Relaxed structures from a DFT study of these cases:
- MoO2Cl2 adsorbed on a full inhibitor layer of pyrrole (bound by pyrrole → C4H4N* + ½ H2; 3.9 per nm²) on bare TiN(100)
- the reaction [C4H4N]* + MoO2Cl2 → Cl* + [C4H4N]MoO2Cl* at a full inhibitor layer of pyrrole (bound by pyrrole → C4H4N* + ½ H2; 3.9 per nm²) on bare TiN(100)
- MoO2Cl2 adsorbed on a full inhibitor layer of pyrrole (bound by pyrrole → C4H4N* + ½ H2; 3.9 per nm²), less one molecule per cell, on bare TiN(100)
- the reaction [C4H4N]* + MoO2Cl2 → Cl* + [C4H4N]MoO2Cl* at a full inhibitor layer of pyrrole (bound by pyrrole → C4H4N* + ½ H2; 3.9 per nm²), less one molecule per cell, on bare TiN(100)

They can include metastable forms and reference structures, such as a clean host or a free molecule. Learned potentials proposed many of the starting structures, and made any amorphous part.

A slab (C28Cl2H28MoN87O2Ti80), relaxed in r2SCAN+rVV10 with the first 80 atoms held:
228
Lattice="13.3585 0 0 0 13.3585 0 0 0 25" pbc="T T F"
N 0 0 6
N 6.679 0 6
Ti 4.676 0.668 6
Ti 11.355 0.668 6
N 2.672 1.336 6
N 9.351 1.336 6
Ti 0.668 2.004 6
Ti 7.347 2.004 6
N 5.343 2.672 6
N 12.023 2.672 6
Ti 3.34 3.34 6
Ti 10.019 3.34 6
N 1.336 4.008 6
N 8.015 4.008 6
Ti 6.011 4.676 6
Ti 12.691 4.676 6
N 4.008 5.343 6
N 10.687 5.343 6
Ti 2.004 6.011 6
Ti 8.683 6.011 6
N 0 6.679 6
N 6.679 6.679 6
Ti 4.676 7.347 6
Ti 11.355 7.347 6
N 2.672 8.015 6
N 9.351 8.015 6
Ti 0.668 8.683 6
Ti 7.347 8.683 6
N 5.343 9.351 6
N 12.023 9.351 6
Ti 3.34 10.019 6
Ti 10.019 10.019 6
N 1.336 10.687 6
N 8.015 10.687 6
Ti 6.011 11.355 6
Ti 12.691 11.355 6
N 4.008 12.023 6
N 10.687 12.023 6
Ti 2.004 12.691 6
Ti 8.683 12.691 6
Ti 0 0 8.112
Ti 6.679 0 8.112
N 4.676 0.668 8.112
N 11.355 0.668 8.112
Ti 2.672 1.336 8.112
Ti 9.351 1.336 8.112
N 0.668 2.004 8.112
N 7.347 2.004 8.112
Ti 5.343 2.672 8.112
Ti 12.023 2.672 8.112
N 3.34 3.34 8.112
N 10.019 3.34 8.112
Ti 1.336 4.008 8.112
Ti 8.015 4.008 8.112
N 6.011 4.676 8.112
N 12.691 4.676 8.112
Ti 4.008 5.343 8.112
Ti 10.687 5.343 8.112
N 2.004 6.011 8.112
N 8.683 6.011 8.112
Ti 0 6.679 8.112
Ti 6.679 6.679 8.112
N 4.676 7.347 8.112
N 11.355 7.347 8.112
Ti 2.672 8.015 8.112
Ti 9.351 8.015 8.112
N 0.668 8.683 8.112
N 7.347 8.683 8.112
Ti 5.343 9.351 8.112
Ti 12.023 9.351 8.112
N 3.34 10.019 8.112
N 10.019 10.019 8.112
Ti 1.336 10.687 8.112
Ti 8.015 10.687 8.112
N 6.011 11.355 8.112
N 12.691 11.355 8.112
Ti 4.008 12.023 8.112
Ti 10.687 12.023 8.112
N 2.004 12.691 8.112
N 8.683 12.691 8.112
Ti 4.679 0.699 10.242
Ti 11.355 0.677 10.23
Ti 0.672 2 10.206
Ti 7.354 1.999 10.225
N 12.024 2.677 10.249
Ti 3.352 3.324 10.223
Ti 10.012 3.32 10.234
N 1.335 4.013 10.245
N 8.016 4.008 10.237
Ti 6.002 4.638 10.228
Ti 12.667 4.69 10.244
N 4.014 5.346 10.241
Ti 1.997 6.024 10.184
Ti 8.704 6.015 10.23
N 6.683 6.675 10.238
Ti 4.69 7.382 10.221
Ti 11.368 7.358 10.224
Ti 0.648 8.7 10.237
Ti 7.346 8.708 10.231
N 12.019 9.355 10.249
Ti 3.327 10.014 10.244
Ti 10.014 10.001 10.227
Ti 6.023 11.312 10.234
Ti 12.712 11.34 10.23
N 10.691 12.02 10.243
Ti 1.977 12.681 10.232
Ti 8.678 12.698 10.223
N 6.671 13.348 10.248
N 13.352 0 10.257
N 2.669 1.329 10.259
N 9.353 1.332 10.251
N 5.346 2.666 10.255
N 10.685 5.342 10.274
N 13.356 6.683 10.261
N 2.666 8.019 10.251
N 9.352 8.01 10.262
N 5.34 9.354 10.263
N 1.339 10.685 10.264
N 8.022 10.691 10.269
N 4.009 12.026 10.252
Ti 6.685 -0.001 12.246
N 0.681 2.061 12.241
Ti 8.009 4 12.229
Ti 4.007 5.325 12.241
N 2.051 5.995 12.169
Ti 6.671 6.687 12.239
Ti 4.003 12.016 12.234
Ti 10.684 12.033 12.227
N 11.351 0.664 12.335
Ti 2.655 1.357 12.298
N 7.351 1.996 12.307
Ti 12.032 2.667 12.267
N 3.328 3.346 12.342
Ti 1.338 4.04 12.267
N 8.657 5.992 12.292
N 4.667 7.331 12.305
N 11.355 7.321 12.336
Ti 2.684 7.986 12.287
Ti 9.353 7.982 12.304
N 0.658 8.683 12.286
N 7.373 8.675 12.306
N 10.026 10.018 12.274
N 12.688 11.392 12.341
N 2.008 12.689 12.307
N 8.685 12.7 12.29
Ti 0.006 0.004 12.41
N 4.668 0.654 12.371
N 10.013 3.337 12.351
N 6.011 4.68 12.362
N 12.685 4.674 12.366
Ti 10.688 5.341 12.378
Ti 13.341 6.68 12.38
N 3.334 10.012 12.37
N 6.004 11.353 12.369
Ti 9.347 1.328 12.503
Ti 5.333 2.667 12.488
Ti 5.342 9.34 12.48
Ti 12.005 9.35 12.537
Ti 1.308 10.7 12.473
Ti 8.029 10.683 12.485
O 11.972 9.388 14.312
N 0.257 0.549 14.404
N 0.775 6.539 14.357
H 5.818 6.844 14.431
N 9.281 1.271 14.509
N 5.384 2.652 14.52
N 5.487 8.972 14.504
C 1.845 7.354 14.645
H 1.727 8.43 14.628
N 1.276 10.758 14.576
H 2.313 0.021 14.703
H 0.469 4.45 14.664
C 1.167 5.278 14.711
Cl 8.312 10.819 14.738
H 11.769 1.535 14.84
H 8.213 6.165 14.769
H 5.074 0.572 14.93
C 1.547 0.771 14.851
H 8.221 3.099 14.926
H 5.721 4.724 14.943
H 3.288 10.158 14.916
C 12.846 1.536 14.962
H 10.282 4.401 14.989
C 10.349 5.484 14.998
C 9.243 6.399 14.974
C 5.961 7.766 14.987
H 10.266 12.77 14.961
H 12.752 11.637 15.097
C 2.463 5.277 15.228
C 2.893 6.617 15.2
C 9.826 0.318 15.349
C 5.251 1.554 15.343
C 8.789 2.27 15.328
C 5.586 3.735 15.351
C 9.707 7.619 15.413
C 2.376 10.522 15.359
H 5.315 10.889 15.432
C 0.252 11.095 15.461
H 3.006 4.43 15.619
C 11.399 6.209 15.577
H 3.81 7.021 15.601
H 9.168 8.542 15.566
C 5.551 9.844 15.563
C 1.578 1.863 15.711
C 0.258 2.345 15.789
N 11.027 7.484 15.808
H 12.38 5.873 15.858
Mo 12.212 9.198 16.166
H 2.448 2.207 16.252
C 6.293 7.873 16.323
H 13.249 3.146 16.414
C 9.029 1.965 16.644
C 9.696 0.708 16.658
C 5.357 1.932 16.664
C 5.566 3.334 16.67
C 6.018 9.21 16.694
C 2.097 10.689 16.7
C 0.742 11.071 16.777
H 6.66 7.08 16.956
O 11.128 10.108 17.032
H 10.029 0.152 17.52
H 5.305 1.277 17.519
H 8.731 2.556 17.496
H 5.694 3.971 17.532
Cl 0.227 7.869 17.469
H 2.778 10.508 17.516
H 6.176 9.664 17.66
H 0.2 11.394 17.654

A slab (C28Cl2H28MoN87O2Ti80, net moment 0.9 μB), relaxed in r2SCAN+rVV10 with the first 80 atoms held:
228
Lattice="13.3585 0 0 0 13.3585 0 0 0 25" pbc="T T F"
N 0 0 6
N 6.679 0 6
Ti 4.676 0.668 6
Ti 11.355 0.668 6
N 2.672 1.336 6
N 9.351 1.336 6
Ti 0.668 2.004 6
Ti 7.347 2.004 6
N 5.343 2.672 6
N 12.023 2.672 6
Ti 3.34 3.34 6
Ti 10.019 3.34 6
N 1.336 4.008 6
N 8.015 4.008 6
Ti 6.011 4.676 6
Ti 12.691 4.676 6
N 4.008 5.343 6
N 10.687 5.343 6
Ti 2.004 6.011 6
Ti 8.683 6.011 6
N 0 6.679 6
N 6.679 6.679 6
Ti 4.676 7.347 6
Ti 11.355 7.347 6
N 2.672 8.015 6
N 9.351 8.015 6
Ti 0.668 8.683 6
Ti 7.347 8.683 6
N 5.343 9.351 6
N 12.023 9.351 6
Ti 3.34 10.019 6
Ti 10.019 10.019 6
N 1.336 10.687 6
N 8.015 10.687 6
Ti 6.011 11.355 6
Ti 12.691 11.355 6
N 4.008 12.023 6
N 10.687 12.023 6
Ti 2.004 12.691 6
Ti 8.683 12.691 6
Ti 0 0 8.112
Ti 6.679 0 8.112
N 4.676 0.668 8.112
N 11.355 0.668 8.112
Ti 2.672 1.336 8.112
Ti 9.351 1.336 8.112
N 0.668 2.004 8.112
N 7.347 2.004 8.112
Ti 5.343 2.672 8.112
Ti 12.023 2.672 8.112
N 3.34 3.34 8.112
N 10.019 3.34 8.112
Ti 1.336 4.008 8.112
Ti 8.015 4.008 8.112
N 6.011 4.676 8.112
N 12.691 4.676 8.112
Ti 4.008 5.343 8.112
Ti 10.687 5.343 8.112
N 2.004 6.011 8.112
N 8.683 6.011 8.112
Ti 0 6.679 8.112
Ti 6.679 6.679 8.112
N 4.676 7.347 8.112
N 11.355 7.347 8.112
Ti 2.672 8.015 8.112
Ti 9.351 8.015 8.112
N 0.668 8.683 8.112
N 7.347 8.683 8.112
Ti 5.343 9.351 8.112
Ti 12.023 9.351 8.112
N 3.34 10.019 8.112
N 10.019 10.019 8.112
Ti 1.336 10.687 8.112
Ti 8.015 10.687 8.112
N 6.011 11.355 8.112
N 12.691 11.355 8.112
Ti 4.008 12.023 8.112
Ti 10.687 12.023 8.112
N 2.004 12.691 8.112
N 8.683 12.691 8.112
Ti 4.678 0.699 10.243
Ti 11.355 0.677 10.232
Ti 0.672 1.998 10.206
Ti 7.354 1.999 10.226
N 12.025 2.678 10.249
Ti 3.352 3.322 10.224
Ti 10.012 3.321 10.236
N 1.335 4.012 10.245
N 8.016 4.008 10.238
Ti 6.002 4.638 10.229
Ti 12.668 4.692 10.247
N 4.014 5.345 10.241
Ti 1.998 6.024 10.184
Ti 8.702 6.015 10.232
N 6.683 6.675 10.239
Ti 4.69 7.381 10.221
Ti 11.369 7.355 10.219
Ti 0.647 8.699 10.236
Ti 7.343 8.708 10.229
Ti 3.329 10.012 10.245
Ti 10.013 10.003 10.223
Ti 6.023 11.313 10.235
Ti 12.713 11.344 10.225
N 10.69 12.021 10.241
Ti 1.978 12.681 10.234
Ti 8.678 12.7 10.222
N 6.671 13.348 10.248
N 13.352 0 10.258
N 2.669 1.329 10.259
N 9.353 1.333 10.251
N 5.346 2.666 10.256
N 10.685 5.343 10.272
N 13.357 6.683 10.26
N 2.665 8.018 10.251
N 9.351 8.01 10.256
N 5.34 9.353 10.263
N 12.018 9.355 10.254
N 1.34 10.685 10.264
N 8.021 10.692 10.268
N 4.009 12.025 10.251
Ti 6.686 0 12.246
N 0.678 2.06 12.241
Ti 8.009 4.001 12.232
Ti 4.007 5.324 12.241
N 2.05 5.993 12.169
Ti 6.672 6.687 12.242
Ti 4.002 12.014 12.233
Ti 10.684 12.033 12.224
N 11.352 0.664 12.339
Ti 2.654 1.356 12.303
N 7.351 1.996 12.308
Ti 12.032 2.669 12.265
N 3.328 3.345 12.344
Ti 1.337 4.04 12.265
N 8.66 5.995 12.3
N 4.667 7.33 12.304
N 11.357 7.332 12.335
Ti 2.687 7.986 12.289
Ti 9.352 7.987 12.292
N 0.653 8.691 12.291
N 7.373 8.676 12.303
N 10.023 10.018 12.267
N 12.686 11.387 12.333
N 2.007 12.682 12.31
N 8.686 12.701 12.29
Ti 0.007 0.002 12.41
N 4.667 0.653 12.37
N 10.014 3.34 12.353
N 6.011 4.68 12.365
N 12.687 4.676 12.371
Ti 10.688 5.342 12.37
Ti 13.341 6.684 12.38
N 3.336 10.008 12.369
N 6.005 11.352 12.371
Ti 9.349 1.33 12.503
Ti 5.332 2.665 12.489
Ti 5.345 9.339 12.477
Ti 11.999 9.353 12.529
Ti 1.307 10.691 12.452
Ti 8.029 10.684 12.481
O 11.926 9.431 14.307
N 0.292 0.543 14.404
N 0.788 6.564 14.357
H 5.819 6.827 14.418
N 9.282 1.282 14.51
N 5.381 2.634 14.522
N 5.5 8.957 14.504
C 1.869 7.371 14.635
H 1.757 8.448 14.619
N 1.286 10.724 14.601
H 2.36 0.046 14.674
H 0.464 4.48 14.674
C 1.168 5.302 14.721
Cl 8.328 10.814 14.736
C 1.588 0.788 14.824
H 8.235 6.115 14.801
H 5.105 0.546 14.917
H 11.799 1.504 14.869
H 8.227 3.115 14.922
H 3.33 10.265 14.866
C 12.877 1.517 14.978
H 10.337 4.393 15.029
H 5.686 4.708 14.961
C 10.38 5.476 15.048
C 9.26 6.369 15.012
C 5.975 7.747 14.975
H 10.26 12.779 14.967
C 2.465 5.292 15.234
C 2.909 6.627 15.193
H 12.772 11.61 15.159
C 5.268 1.528 15.337
C 8.791 2.284 15.326
C 2.425 10.629 15.326
C 9.823 0.331 15.353
C 5.565 3.713 15.362
C 9.7 7.605 15.43
H 5.347 10.869 15.446
C 0.286 11.083 15.522
H 3.002 4.443 15.629
C 11.42 6.225 15.606
H 3.83 7.024 15.589
H 9.144 8.52 15.57
C 5.573 9.82 15.569
C 1.618 1.88 15.685
C 0.292 2.341 15.788
N 11.025 7.5 15.821
H 12.409 5.913 15.888
H 2.493 2.237 16.209
Mo 12.181 9.231 16.156
C 6.315 7.843 16.31
H 13.283 3.139 16.417
C 9.027 1.981 16.644
C 9.692 0.723 16.661
C 5.369 1.897 16.661
C 5.553 3.302 16.677
C 6.047 9.177 16.693
C 2.225 10.943 16.669
C 0.878 11.271 16.79
H 6.684 7.043 16.935
O 11.163 10.151 17.098
Cl 0.312 8.011 17.424
H 2.969 10.893 17.448
H 10.021 0.168 17.526
H 5.327 1.234 17.511
H 8.729 2.574 17.494
H 5.671 3.935 17.544
H 6.213 9.623 17.661
H 0.355 11.601 17.675

A slab (C24Cl2H24MoN86O2Ti80), relaxed in r2SCAN+rVV10 with the first 80 atoms held:
219
Lattice="13.3585 0 0 0 13.3585 0 0 0 25" pbc="T T F"
N 0 0 6
N 6.679 0 6
Ti 4.676 0.668 6
Ti 11.355 0.668 6
N 2.672 1.336 6
N 9.351 1.336 6
Ti 0.668 2.004 6
Ti 7.347 2.004 6
N 5.343 2.672 6
N 12.023 2.672 6
Ti 3.34 3.34 6
Ti 10.019 3.34 6
N 1.336 4.008 6
N 8.015 4.008 6
Ti 6.011 4.676 6
Ti 12.691 4.676 6
N 4.008 5.343 6
N 10.687 5.343 6
Ti 2.004 6.011 6
Ti 8.683 6.011 6
N 0 6.679 6
N 6.679 6.679 6
Ti 4.676 7.347 6
Ti 11.355 7.347 6
N 2.672 8.015 6
N 9.351 8.015 6
Ti 0.668 8.683 6
Ti 7.347 8.683 6
N 5.343 9.351 6
N 12.023 9.351 6
Ti 3.34 10.019 6
Ti 10.019 10.019 6
N 1.336 10.687 6
N 8.015 10.687 6
Ti 6.011 11.355 6
Ti 12.691 11.355 6
N 4.008 12.023 6
N 10.687 12.023 6
Ti 2.004 12.691 6
Ti 8.683 12.691 6
Ti 0 0 8.112
Ti 6.679 0 8.112
N 4.676 0.668 8.112
N 11.355 0.668 8.112
Ti 2.672 1.336 8.112
Ti 9.351 1.336 8.112
N 0.668 2.004 8.112
N 7.347 2.004 8.112
Ti 5.343 2.672 8.112
Ti 12.023 2.672 8.112
N 3.34 3.34 8.112
N 10.019 3.34 8.112
Ti 1.336 4.008 8.112
Ti 8.015 4.008 8.112
N 6.011 4.676 8.112
N 12.691 4.676 8.112
Ti 4.008 5.343 8.112
Ti 10.687 5.343 8.112
N 2.004 6.011 8.112
N 8.683 6.011 8.112
Ti 0 6.679 8.112
Ti 6.679 6.679 8.112
N 4.676 7.347 8.112
N 11.355 7.347 8.112
Ti 2.672 8.015 8.112
Ti 9.351 8.015 8.112
N 0.668 8.683 8.112
N 7.347 8.683 8.112
Ti 5.343 9.351 8.112
Ti 12.023 9.351 8.112
N 3.34 10.019 8.112
N 10.019 10.019 8.112
Ti 1.336 10.687 8.112
Ti 8.015 10.687 8.112
N 6.011 11.355 8.112
N 12.691 11.355 8.112
Ti 4.008 12.023 8.112
Ti 10.687 12.023 8.112
N 2.004 12.691 8.112
N 8.683 12.691 8.112
Ti 4.682 0.698 10.237
Ti 11.337 0.655 10.231
N 2.668 1.338 10.249
Ti 0.663 2.014 10.249
Ti 7.354 2.003 10.228
N 12.02 2.671 10.244
Ti 3.346 3.338 10.227
Ti 10.015 3.318 10.213
N 8.014 4.01 10.238
Ti 5.999 4.64 10.228
Ti 12.692 4.688 10.22
N 10.681 5.345 10.245
N 4.009 5.352 10.246
Ti 1.988 6.003 10.213
Ti 8.675 6.029 10.208
Ti 4.698 7.376 10.237
Ti 11.374 7.359 10.22
N 2.674 8.012 10.248
N 9.353 8.019 10.24
Ti 0.661 8.681 10.237
Ti 7.343 8.715 10.225
Ti 3.339 10.02 10.226
Ti 6.023 11.318 10.231
Ti 12.69 11.343 10.238
Ti 1.998 12.68 10.192
Ti 8.691 12.683 10.244
N 13.356 0 10.25
N 9.347 1.329 10.258
N 5.346 2.669 10.254
N 1.334 4.007 10.258
N 0.003 6.68 10.262
N 6.678 6.678 10.255
N 5.339 9.354 10.258
N 12.018 9.353 10.255
Ti 10.008 10.018 10.256
N 1.335 10.682 10.262
N 8.021 10.692 10.263
N 4.016 12.03 10.255
N 10.688 12.015 10.256
N 6.678 13.351 10.252
Ti 6.687 0.007 12.242
Ti 8.012 4.007 12.239
Ti 4.011 5.336 12.239
N 2.024 12.726 12.211
N 11.367 0.657 12.309
Ti 2.67 1.35 12.261
N 7.362 1.999 12.345
Ti 12.002 2.667 12.266
N 3.328 3.349 12.345
N 10.01 3.376 12.278
Ti 1.329 4.012 12.328
N 12.647 4.668 12.291
Ti 10.659 5.357 12.259
N 2.04 6.006 12.263
N 8.675 6.002 12.276
Ti 6.697 6.671 12.275
N 11.368 7.332 12.305
Ti 2.669 8.015 12.252
Ti 9.351 7.986 12.3
N 7.337 8.666 12.277
Ti 12.066 9.321 12.342
N 3.322 10.021 12.31
N 12.691 11.346 12.297
Ti 3.976 12.034 12.268
Ti 10.686 12.039 12.34
N 8.671 12.72 12.331
Ti 0.041 13.356 12.293
N 4.672 0.663 12.355
N 0.661 2.01 12.396
N 6.013 4.68 12.359
Ti 13.351 6.638 12.416
N 4.677 7.336 12.356
N 0.69 8.677 12.365
N 10.036 9.999 12.353
Ti 1.323 10.687 12.413
N 6.009 11.364 12.362
Ti 9.36 1.353 12.46
Ti 5.336 2.668 12.467
Ti 5.335 9.355 12.473
Ti 7.997 10.671 12.553
O 8.195 10.438 14.333
N 9.782 1.675 14.447
N 1.379 11.359 14.421
H 11.931 1.531 14.477
N 5.332 2.632 14.513
N 0.396 6.131 14.465
N 5.221 9.381 14.518
H 13.29 4.033 14.57
N 9.235 7.794 14.603
H 12.875 12.391 14.648
C 0.702 4.784 14.681
C 0.597 12.471 14.678
H 4.153 7.543 14.751
Cl 12.098 9.235 14.839
H 3.424 10.938 14.83
C 2.638 11.68 14.842
H 5.563 0.538 14.904
C 11.045 1.95 14.941
C 10.06 6.694 14.885
H 11.135 6.799 14.863
C 7.929 7.369 14.894
H 7.122 8.089 14.884
Cl 10.534 12.094 14.87
H 5.102 4.712 14.952
C 1.393 6.832 15.07
H 1.393 7.916 15.053
H 6.162 11.208 15.116
C 4.507 8.437 15.236
Mo 9.77 9.807 15.182
C 1.367 0.12 15.26
C 5.483 1.531 15.325
H 7.831 1.945 15.267
C 9.301 5.624 15.287
C 7.945 6.056 15.304
C 8.897 2.037 15.421
C 5.232 3.717 15.352
C 1.875 4.673 15.427
C 5.584 10.354 15.426
C 2.678 12.975 15.361
H 1.001 1.067 15.631
H 9.675 4.657 15.589
H 7.097 5.475 15.633
C 2.324 5.981 15.664
H 3.523 0.107 15.815
H 2.327 3.76 15.789
C 10.946 2.447 16.234
H 3.192 6.268 16.235
C 9.572 2.493 16.543
C 4.429 8.803 16.562
C 5.48 1.908 16.652
C 5.312 3.316 16.669
C 5.125 10.032 16.683
O 9.557 9.714 16.819
H 11.77 2.702 16.883
H 3.94 8.256 17.354
H 5.591 1.253 17.502
H 9.118 2.821 17.466
H 5.258 3.955 17.538
H 5.273 10.611 17.581

A slab (C24Cl2H24MoN86O2Ti80), relaxed in r2SCAN+rVV10 with the first 80 atoms held:
219
Lattice="13.3585 0 0 0 13.3585 0 0 0 25" pbc="T T F"
N 0 0 6
N 6.679 0 6
Ti 4.676 0.668 6
Ti 11.355 0.668 6
N 2.672 1.336 6
N 9.351 1.336 6
Ti 0.668 2.004 6
Ti 7.347 2.004 6
N 5.343 2.672 6
N 12.023 2.672 6
Ti 3.34 3.34 6
Ti 10.019 3.34 6
N 1.336 4.008 6
N 8.015 4.008 6
Ti 6.011 4.676 6
Ti 12.691 4.676 6
N 4.008 5.343 6
N 10.687 5.343 6
Ti 2.004 6.011 6
Ti 8.683 6.011 6
N 0 6.679 6
N 6.679 6.679 6
Ti 4.676 7.347 6
Ti 11.355 7.347 6
N 2.672 8.015 6
N 9.351 8.015 6
Ti 0.668 8.683 6
Ti 7.347 8.683 6
N 5.343 9.351 6
N 12.023 9.351 6
Ti 3.34 10.019 6
Ti 10.019 10.019 6
N 1.336 10.687 6
N 8.015 10.687 6
Ti 6.011 11.355 6
Ti 12.691 11.355 6
N 4.008 12.023 6
N 10.687 12.023 6
Ti 2.004 12.691 6
Ti 8.683 12.691 6
Ti 0 0 8.112
Ti 6.679 0 8.112
N 4.676 0.668 8.112
N 11.355 0.668 8.112
Ti 2.672 1.336 8.112
Ti 9.351 1.336 8.112
N 0.668 2.004 8.112
N 7.347 2.004 8.112
Ti 5.343 2.672 8.112
Ti 12.023 2.672 8.112
N 3.34 3.34 8.112
N 10.019 3.34 8.112
Ti 1.336 4.008 8.112
Ti 8.015 4.008 8.112
N 6.011 4.676 8.112
N 12.691 4.676 8.112
Ti 4.008 5.343 8.112
Ti 10.687 5.343 8.112
N 2.004 6.011 8.112
N 8.683 6.011 8.112
Ti 0 6.679 8.112
Ti 6.679 6.679 8.112
N 4.676 7.347 8.112
N 11.355 7.347 8.112
Ti 2.672 8.015 8.112
Ti 9.351 8.015 8.112
N 0.668 8.683 8.112
N 7.347 8.683 8.112
Ti 5.343 9.351 8.112
Ti 12.023 9.351 8.112
N 3.34 10.019 8.112
N 10.019 10.019 8.112
Ti 1.336 10.687 8.112
Ti 8.015 10.687 8.112
N 6.011 11.355 8.112
N 12.691 11.355 8.112
Ti 4.008 12.023 8.112
Ti 10.687 12.023 8.112
N 2.004 12.691 8.112
N 8.683 12.691 8.112
Ti 4.683 0.697 10.225
Ti 0.636 2.008 10.239
Ti 7.33 2.008 10.214
N 5.339 2.672 10.249
Ti 3.35 3.333 10.222
Ti 10.044 3.324 10.223
N 8.018 4.008 10.245
Ti 5.996 4.646 10.229
Ti 12.681 4.671 10.218
N 10.683 5.345 10.247
N 4.012 5.352 10.249
Ti 1.994 6.009 10.196
Ti 8.686 6.026 10.201
N 6.678 6.674 10.25
Ti 11.364 7.341 10.213
Ti 4.691 7.383 10.243
N 2.679 8.011 10.246
Ti 0.684 8.695 10.225
Ti 7.355 8.687 10.231
N 12.029 9.355 10.233
Ti 3.334 10.018 10.226
Ti 10.015 10.017 10.223
Ti 6.007 11.318 10.226
Ti 12.696 11.377 10.243
N 4.005 12.029 10.246
Ti 1.977 12.671 10.245
Ti 8.704 12.698 10.246
N 6.68 13.348 10.244
N 13.354 0.007 10.268
Ti 11.358 0.669 10.263
N 2.66 1.331 10.255
N 9.349 1.336 10.26
N 12.02 2.669 10.255
N 1.335 4.006 10.253
N 0.003 6.68 10.26
N 9.356 8.015 10.253
N 5.346 9.351 10.258
N 1.335 10.687 10.258
N 8.019 10.691 10.252
N 10.69 12.024 10.272
Ti 6.679 0 12.235
Ti 8.004 4.004 12.24
N 2.044 6.003 12.209
N 8.66 5.981 12.247
Ti 12.038 9.346 12.219
Ti 3.998 12.019 12.236
N 4.673 0.654 12.342
Ti 9.327 1.344 12.328
Ti 2.675 1.352 12.253
N 0.695 2.03 12.33
N 7.33 2.006 12.298
N 3.324 3.347 12.318
N 9.995 3.379 12.274
Ti 1.341 4.026 12.302
N 12.665 4.688 12.286
Ti 4.011 5.333 12.255
Ti 10.66 5.364 12.293
Ti 6.692 6.686 12.254
N 11.393 7.359 12.3
Ti 2.685 8.001 12.265
N 0.669 8.66 12.31
N 7.367 8.681 12.338
N 3.333 10.02 12.317
N 10.031 9.989 12.309
Ti 8.026 10.684 12.269
N 12.69 11.346 12.321
N 6.015 11.368 12.33
N 11.331 0.666 12.375
N 6.013 4.677 12.365
Ti 0.017 6.681 12.403
N 4.686 7.347 12.377
Ti 9.377 8.015 12.394
Ti 10.654 11.999 12.386
N 2.014 12.69 12.378
N 8.671 12.689 12.384
Ti 0.004 13.355 12.364
Ti 5.34 2.66 12.467
Ti 12.01 2.71 12.537
Ti 5.356 9.371 12.475
Ti 1.338 10.669 12.491
O 11.93 2.688 14.333
N 0.588 6.295 14.442
N 9.47 7.429 14.418
N 5.185 2.594 14.497
N 5.361 9.581 14.504
N 1.178 10.423 14.489
H 0.027 4.223 14.629
H 11.331 6.359 14.606
C 0.835 4.943 14.664
C 10.253 6.322 14.726
H 12.687 9.316 14.671
H 11.806 11.505 14.677
H 4.186 0.724 14.839
Cl 9.046 2.021 14.83
C 10.741 11.646 14.821
H 5.799 11.656 14.828
Cl 13.349 0.155 14.927
C 1.713 6.95 14.867
H 1.752 8.035 14.879
H 7.471 7.95 14.947
H 9.908 9.59 14.895
H 6.048 4.485 14.968
C 8.255 7.206 15.002
H 4.873 7.572 14.993
C 9.814 10.636 15.137
C 2.103 4.762 15.211
C 0.137 9.835 15.178
H 2.993 11.345 15.164
C 4.524 1.657 15.266
C 5.518 3.625 15.344
C 2.667 6.047 15.337
C 5.505 10.717 15.273
C 5.036 8.566 15.374
C 2.067 10.868 15.445
N 10.319 12.819 15.444
Mo 11.277 1.309 15.486
H 2.538 3.828 15.542
C 9.527 5.431 15.51
C 8.247 5.99 15.68
H 3.606 6.283 15.807
H 9.906 4.519 15.944
C 8.796 11.217 15.893
C 9.137 12.557 16.05
H 7.441 5.593 16.277
H 7.922 10.73 16.298
C 0.354 9.911 16.533
C 4.45 2.086 16.576
C 5.092 3.347 16.628
C 5.282 10.423 16.601
H 8.587 13.335 16.556
C 4.984 9.04 16.668
C 1.601 10.571 16.703
O 11.426 1.742 17.077
H 13.068 9.519 17.304
H 3.993 1.55 17.394
H 5.328 11.122 17.423
H 5.227 3.973 17.497
H 4.744 8.469 17.551
H 2.1 10.789 17.634
